Relaxed surfaces of La3SrZnLiSb2O12 (Pc)

Miller indices refer to the conventional cell with roughly a = 9.8 Å, b = 5.7 Å, c = 9.8 Å, beta = 109.6°. A slab's termination, or an adsorbate's site, needn't be the most stable one. Unless it was free, the lattice is the bulk crystal's, which may come from another functional.

A (11-1) slab (18 La, 6 Li, 72 O, 12 Sb, 6 Sr and 6 Zn atoms), relaxed in r2SCAN with the first 44 atoms held:
120
Lattice="11.2667 0 0 5.623 9.8085 0 0 0 29.5579" pbc="T T F"
Zn 14.114 5.794 12.421
Zn 5.669 0.921 12.465
Li 11.222 0.882 12.458
Li 8.4 5.788 12.46
O 1.714 1.914 13.234
O 7.34 1.905 13.248
Sr 5.741 4.113 13.411
La 11.25 3.996 13.465
O 11.711 8.957 13.53
O 4.061 7.014 13.623
O 9.708 7.077 13.643
O 6.057 8.963 13.551
O 8.879 4.194 13.741
O 12.399 6.221 13.696
O 6.814 6.315 13.686
Sr 14.186 9.248 13.735
O 3.266 4.213 13.753
La 8.429 9.159 13.828
O 4.397 1.547 14.027
O 10.056 1.663 14.028
Sb 2.831 2.557 14.736
Sb 8.449 2.547 14.779
Sb 5.627 7.447 14.774
Sb 11.275 7.491 14.778
O 12.529 3.496 15.495
O 6.883 3.495 15.561
La 8.406 5.722 15.71
La 14.02 5.692 15.741
O 2.352 0.931 15.762
O 7.968 0.91 15.823
O 7.234 7.872 15.853
O 10.158 8.704 15.872
O 15.784 8.688 15.876
O 5.146 5.929 15.984
O 10.797 5.994 15.984
O 12.842 7.835 15.963
La 5.575 1.063 16.126
La 11.228 1.102 16.108
O 9.635 3.209 16.202
O 3.954 3.169 16.288
Zn 5.669 4.237 17.105
Li 11.222 4.199 17.098
Li 8.4 9.104 17.1
Zn 14.114 9.11 17.061
Li 8.519 2.602 8.287
Zn 11.619 7.333 8.523
O 12.816 8.742 8.474
O 11.977 5.546 8.748
O 7.209 8.335 8.842
Sr 5.593 0.965 8.924
La 11.407 0.513 8.964
O 9.572 3.915 9.028
O 9.029 0.989 9.107
O 6.892 2.982 9.085
O 5.977 5.763 9.143
Sr 14.471 5.888 9.079
O 3.235 0.822 9.181
O 12.234 2.71 9.188
O 4.031 3.62 9.174
La 8.268 5.906 9.336
O 15.596 8.183 9.301
O 9.989 7.921 9.362
Sb 11.254 4.175 10.014
Sb 14.046 9.11 10.033
Sb 5.635 4.111 10.121
Sb 8.465 9.025 10.149
O 6.903 0.243 10.896
O 1.276 0.18 10.978
La 2.738 2.44 10.955
O 13.53 7.41 11.01
La 8.425 2.436 11.138
O 10.184 5.466 11.128
O 12.795 4.55 11.292
O 7.243 4.575 11.251
O 4.516 5.355 11.341
O 8.03 7.435 11.271
O 5.225 2.575 11.357
O 10.713 2.799 11.42
La 5.579 7.551 11.376
O 15.248 9.663 11.527
La 11.188 7.533 11.561
O 9.656 9.587 11.674
O 7.294 5.189 17.94
O 12.829 5.283 17.938
La 11.228 7.388 18.041
Sr 8.434 2.735 18.138
Sr 5.757 7.406 18.063
O 6.057 2.324 18.18
O 14.506 7.507 18.294
O 6.748 9.679 18.255
O 4.042 0.512 18.408
O 9.642 0.563 18.39
O 11.65 2.571 18.361
O 12.386 9.49 18.438
La 2.9 2.607 18.532
O 8.872 7.46 18.452
O 4.348 4.862 18.59
O 9.932 4.864 18.579
Sb 14.043 5.889 19.358
Sb 11.281 0.978 19.5
Sb 8.445 5.788 19.488
Sb 5.63 0.918 19.59
O 12.509 6.874 20.17
La 8.224 9.019 20.25
O 13.653 4.245 20.348
O 6.953 6.735 20.275
La 14.271 8.874 20.29
O 1.705 1.355 20.418
La 11.337 4.324 20.36
O 4.707 2.39 20.481
O 7.767 4.116 20.48
O 10.563 9.208 20.648
O 16.504 9.238 20.583
O 10.212 2.263 20.704
La 5.404 4.618 20.679
O 3.977 6.536 20.749
O 7.277 1.016 20.776
O 9.789 6.18 20.88
Zn 8.392 2.457 21.078
Li 11.041 7.514 21.153

A (010) slab (12 La, 4 Li, 48 O, 8 Sb, 4 Sr and 4 Zn atoms), relaxed in r2SCAN:
80
Lattice="9.7621 0 0 3.2724 9.2099 0 0 0 27.3803" pbc="T T F"
O 6.847 3.187 8.088
O 3.935 8.021 8.059
O 9.061 1.574 8.433
O 5.677 5.996 8.385
La 3.454 6.05 9.136
La 6.76 1.278 9.332
Sb 0.111 0.088 9.355
Sb 6.478 4.568 9.361
O 1.925 0.919 9.532
O 8.326 5.353 9.453
O 4.479 3.84 9.602
Sr 6.445 7.953 9.602
O 11.295 8.43 9.559
Zn 3.302 2.292 9.769
La 9.574 3.409 9.771
Li 9.689 6.695 9.778
O 4.596 0.998 10.491
O 11.112 5.649 10.52
O 7.195 3.186 10.688
O 3.936 7.811 10.716
O 9.345 1.112 11.058
O 2.125 3.087 11.134
O 6.088 5.676 11.076
O 8.806 7.7 11.069
La 11.423 8.086 12.013
Sr 5.02 3.497 12.14
O 9.548 3.935 12.175
Sb 11.402 4.652 12.223
O 6.311 8.45 12.153
Sb 8.157 9.189 12.196
O 6.698 0.773 12.297
Zn 4.904 6.887 12.297
Li 8.087 2.358 12.393
O 3.446 5.409 12.423
La 1.536 1.134 12.458
La 8.066 5.796 12.488
O 10.741 6.124 13.343
O 4.202 1.455 13.355
O 3.625 8.126 13.532
O 6.96 3.474 13.629
O 1.989 3.521 13.848
O 8.596 8.079 13.751
O 9.104 1.519 14.037
O 5.839 6.06 14.025
La 6.43 1.191 14.892
La 3.172 5.739 14.922
O 1.81 0.804 14.958
Li 9.724 6.963 14.987
Zn 3.268 2.282 15.083
O 8.334 5.378 15.083
Sb 9.766 0.047 15.157
O 4.674 3.845 15.228
Sb 6.52 4.584 15.184
Sr 6.656 8.102 15.24
O 11.184 8.54 15.205
La 9.787 3.481 15.367
O 3.762 7.692 16.246
O 4.451 1.071 16.304
O 7.17 3.095 16.312
O 10.981 5.717 16.323
O 2.3 3.206 16.664
O 8.831 7.791 16.692
O 9.476 1.044 16.861
O 6.232 5.603 16.889
Li 8.053 2.09 17.602
Zn 4.938 6.896 17.611
La 11.21 8.014 17.609
Sr 4.809 3.348 17.779
O 9.659 3.825 17.821
O 3.561 5.524 17.848
O 6.115 8.445 17.778
O 6.689 0.748 17.928
Sb 1.747 4.693 18.026
La 8.396 5.883 18.048
Sb 8.114 9.172 18.02
La 1.818 1.445 18.244
O 10.698 6.179 18.948
O 4.041 1.391 18.995
O 2.299 3.416 19.322
O 8.483 7.792 19.292

A (11-1) slab (18 La, 6 Li, 72 O, 12 Sb, 6 Sr and 6 Zn atoms), relaxed in r2SCAN with the first 40 atoms held:
120
Lattice="11.2667 0 0 5.623 9.8085 0 0 0 28.7864" pbc="T T F"
Zn 5.669 0.921 12.503
Li 11.222 0.882 12.496
Li 8.4 5.788 12.499
Zn 14.114 5.794 12.46
O 1.714 1.914 13.272
O 7.34 1.905 13.287
Sr 5.741 4.113 13.45
La 11.25 3.996 13.504
O 6.057 8.963 13.589
O 11.711 8.957 13.568
O 12.399 6.221 13.735
O 6.814 6.315 13.725
O 4.061 7.014 13.662
O 9.708 7.077 13.682
O 3.266 4.213 13.791
O 8.879 4.194 13.779
Sr 14.186 9.248 13.773
La 8.429 9.159 13.867
O 4.397 1.547 14.066
O 10.056 1.663 14.066
Sb 8.449 2.547 14.817
Sb 2.831 2.557 14.775
Sb 5.627 7.447 14.812
Sb 11.275 7.491 14.817
O 12.529 3.496 15.534
O 6.883 3.495 15.6
La 8.406 5.722 15.749
O 2.352 0.931 15.8
La 14.02 5.692 15.779
O 7.968 0.91 15.861
O 7.234 7.872 15.891
O 10.158 8.704 15.911
O 15.784 8.688 15.915
O 5.146 5.929 16.023
O 10.797 5.994 16.022
O 12.842 7.835 16.002
La 11.228 1.102 16.147
La 5.575 1.063 16.165
O 9.635 3.209 16.241
O 3.954 3.169 16.326
Zn 2.837 2.475 8.031
Li 8.511 2.569 8.302
Li 5.75 7.414 8.381
Zn 11.534 7.325 8.525
O 12.772 8.69 8.556
O 11.94 5.537 8.689
O 7.089 8.563 8.772
O 9.683 3.817 8.96
O 6.064 5.73 8.966
O 3.314 0.89 9.146
Sr 5.721 0.92 9.052
O 8.908 0.957 9.131
O 12.448 2.766 9.069
O 6.911 3.006 9.059
O 4.033 3.644 9.053
Sr 14.325 5.862 9.207
O 9.866 7.873 9.238
O 15.545 8.096 9.207
La 11.238 0.702 9.3
La 8.412 5.788 9.362
Sb 11.331 4.152 9.979
Sb 5.665 4.137 10.056
Sb 8.45 9.041 10.083
Sb 14.052 9.05 10.055
O 7.012 0.235 11.005
O 1.416 0.228 11.067
O 10.226 5.383 11.1
O 13.549 7.397 11.06
O 10.837 2.624 11.198
O 12.883 4.525 11.197
O 7.266 4.605 11.187
O 4.531 5.33 11.233
O 8.03 7.418 11.156
La 2.824 2.419 11.291
La 8.423 2.436 11.285
O 5.263 2.577 11.265
O 15.413 9.631 11.402
O 9.737 9.592 11.52
La 5.623 7.532 11.636
La 11.171 7.544 11.688
Li 8.409 9.143 17.206
Zn 14.097 9.158 17.184
Zn 5.719 4.196 17.256
Li 11.272 4.199 17.255
O 7.357 5.272 17.812
O 13.015 5.258 17.836
O 6.164 2.4 18.086
O 11.811 2.396 18.109
Sr 5.689 7.455 18.182
O 12.373 9.54 18.2
O 9.787 0.528 18.261
O 4.142 0.624 18.254
La 11.239 7.441 18.272
O 6.83 9.598 18.321
O 8.88 7.493 18.375
O 14.501 7.532 18.387
Sr 8.596 2.689 18.616
La 2.908 2.655 18.656
O 4.419 4.86 18.695
O 10.052 4.943 18.702
Sb 8.412 5.837 19.442
Sb 14.063 5.864 19.416
Sb 5.732 0.998 19.493
Sb 11.368 0.996 19.499
O 6.914 6.83 20.204
O 12.513 6.81 20.161
La 8.4 8.928 20.333
O 7.427 1.13 20.418
O 1.833 1.256 20.403
O 4.755 2.421 20.425
O 10.415 2.417 20.442
O 7.776 4.249 20.384
O 13.469 4.246 20.363
La 14.191 8.951 20.405
O 10.706 9.201 20.39
O 16.416 9.318 20.603
La 5.549 4.615 20.81
La 11.156 4.578 20.762
O 3.983 6.46 20.839
O 9.635 6.447 20.852

A (100) slab (12 La, 4 Li, 48 O, 8 Sb, 4 Sr and 4 Zn atoms), relaxed in r2SCAN with the first 42 atoms held:
80
Lattice="5.7032 0 0 0 9.774 0 0 0 34.0373" pbc="T T F"
Zn 1.452 3.256 12.501
Zn 4.251 8.143 12.501
O 1.525 1.299 13.245
O 4.178 6.186 13.245
Sr 4.079 1.627 13.741
O 5.469 3.717 13.662
Sr 1.625 6.514 13.741
O 0.235 8.604 13.662
O 2.662 3.939 14.064
O 3.041 8.826 14.064
Sb 4.281 4.88 14.757
Sb 1.423 9.767 14.757
O 5.583 0.914 15.559
O 0.12 5.801 15.559
O 2.547 1.151 15.907
La 1.181 3.189 15.901
O 3.156 6.038 15.907
La 4.522 8.076 15.901
O 4.394 3.541 16.231
O 1.309 8.428 16.231
Li 4.279 1.598 17.019
Li 1.425 6.485 17.019
O 1.562 4.518 17.89
O 4.141 9.405 17.89
La 1.649 0.025 18.166
La 4.054 4.912 18.166
O 0.288 2.059 18.295
O 5.415 6.946 18.295
O 3.047 2.296 18.679
O 2.656 7.183 18.679
Sb 1.451 3.228 19.388
Sb 4.252 8.115 19.388
O 5.536 4.206 20.072
O 0.167 9.093 20.072
O 2.616 4.466 20.43
O 3.087 9.353 20.43
La 4.514 1.577 20.46
La 1.189 6.464 20.46
O 1.289 1.912 20.852
O 4.415 6.799 20.852
Zn 4.251 4.875 21.699
Zn 1.452 9.762 21.699
Li 1.291 9.579 8.352
O 3.951 2.888 8.65
O 1.629 7.825 8.69
O 5.392 0.288 9.045
La 1.732 3.457 9.137
O 0.225 5.306 9.176
La 3.993 8.1 9.188
O 2.634 0.537 9.412
O 3.029 5.585 9.513
Sb 4.234 1.569 10.019
Sb 1.406 6.512 10.134
O 0.163 2.521 10.765
O 5.513 7.476 10.897
O 3.043 2.787 11.172
O 2.591 7.738 11.227
La 4.517 4.795 11.277
La 1.172 9.76 11.343
O 4.379 0.279 11.545
O 1.298 5.15 11.61
O 4.201 2.902 22.397
O 1.512 7.783 22.423
O 5.455 0.432 22.808
O 0.218 5.393 22.834
Sr 4.073 8.116 22.884
Sr 1.666 3.316 22.985
O 2.657 0.652 23.219
O 3.063 5.589 23.3
Sb 4.268 1.582 23.983
Sb 1.424 6.534 24.047
O 0.147 2.493 24.67
O 5.602 7.583 24.748
La 1.152 0.016 24.952
O 3.149 2.813 24.959
La 4.621 4.641 24.974
O 2.569 7.812 25.01
O 4.488 0.231 25.386
O 1.151 5.16 25.365
Li 4.176 8.255 25.72

A (001) slab (12 La, 4 Li, 48 O, 8 Sb, 4 Sr and 4 Zn atoms), relaxed in r2SCAN with the first 42 atoms held:
80
Lattice="5.7032 0 0 0 9.7621 0 0 0 34.0098" pbc="T T F"
Li 4.279 4.94 12.375
Zn 1.452 9.752 12.425
O 0.288 3.892 13.236
O 5.469 8.812 13.248
La 4.514 1.69 13.508
La 1.181 6.525 13.5
O 3.047 3.609 13.589
O 2.662 8.508 13.592
O 4.394 6.332 13.942
O 1.289 1.433 13.955
Sb 1.451 3.253 14.704
Sb 4.281 8.169 14.711
O 4.178 0.269 15.434
O 1.562 5.097 15.418
O 0.12 7.722 15.847
O 5.536 2.936 15.855
La 4.054 4.968 15.882
Sr 1.625 9.674 15.91
O 2.616 2.685 16.22
O 3.156 7.474 16.187
Zn 4.251 1.626 17.03
Li 1.425 6.576 16.98
O 5.415 5.528 17.841
O 0.235 0.687 17.853
La 1.189 3.326 18.113
La 4.522 8.161 18.105
O 3.041 0.382 18.197
O 2.656 5.246 18.194
O 1.309 7.969 18.547
O 4.415 3.069 18.559
Sb 1.423 0.043 19.316
Sb 4.252 4.889 19.309
O 1.525 1.905 20.039
O 4.141 6.733 20.023
Sr 4.079 1.548 20.515
O 0.167 4.572 20.46
La 1.649 6.604 20.487
O 5.583 9.358 20.452
O 3.087 4.322 20.825
O 2.547 9.11 20.792
Zn 1.452 3.263 21.635
Li 4.279 8.212 21.585
Zn 4.44 7.904 8.282
O 0.584 7.5 8.359
O 5.391 2.253 8.706
O 3.221 6.651 8.936
La 1.183 0.24 9.024
La 4.624 4.642 9.027
O 2.558 2.059 9.202
O 1.25 4.722 9.224
O 4.304 9.512 9.314
Sb 1.458 6.557 9.914
Sb 4.216 1.579 10.092
O 1.581 8.388 10.736
O 4.199 3.42 10.921
O 5.48 6.127 10.903
O 0.2 1.195 11.164
La 1.653 3.348 11.287
Sr 4.016 8.029 11.424
O 2.453 5.819 11.496
O 3.127 0.966 11.63
O 5.453 2.302 22.446
O 0.363 7.25 22.371
La 1.183 0.072 22.703
O 2.702 2.002 22.831
O 3.056 6.946 22.794
La 4.444 4.859 22.897
O 1.303 4.707 23.082
O 4.442 9.568 23.132
Sb 1.402 6.54 23.908
Sb 4.326 1.607 24.026
O 4.151 3.41 24.709
O 1.509 8.387 24.658
O 5.418 6.163 24.799
O 0.345 1.269 24.907
La 4.021 8.031 24.878
Sr 1.695 3.376 25.094
O 2.623 5.915 25.261
O 3.264 0.717 25.413
Li 1.543 0.173 25.683
